Relaxed crystal structures

CuSbS3 (P21/c), relaxed in HSE06:
{"group": "P2_1/c", "cell": {"a": 10.408, "b": 6.291, "c": 7.362, "beta": 99.78}, "sites": [["Cu", "4e", 0.0863, 0.0812, 0.2407], ["Sb", "4e", 0.2922, 0.5845, 0.1926], ["S", "4e", 0.1173, 0.734, 0.3236], ["S", "4e", 0.1893, 0.2559, 0.034], ["S", "4e", 0.3658, 0.1308, -0.0166]]}

CuBSeS (Cc), relaxed in HSE06:
{"group": "Cc", "cell": {"a": 7.332, "b": 7.329, "c": 5.822, "beta": 127.5}, "sites": [["Cu", "4a", 0, 0.1358, 0], ["B", "4a", 0.0221, 0.3847, 0.5008], ["Se", "4a", 0.1677, 0.1505, 0.7503], ["S", "4a", 0.1132, 0.4046, 0.2511]]}

CuBSeS (I212121), relaxed in HSE06:
{"group": "I2_12_12_1", "cell": {"a": 5.283, "b": 5.074, "c": 9.256}, "sites": [["Cu", "4c", 0, 0.25, 0.1412], ["B", "4c", 0, 0.25, 0.6319], ["S", "4a", 0.6855, 0, 0.25], ["Se", "4b", 0.25, 0.9543, 0]]}
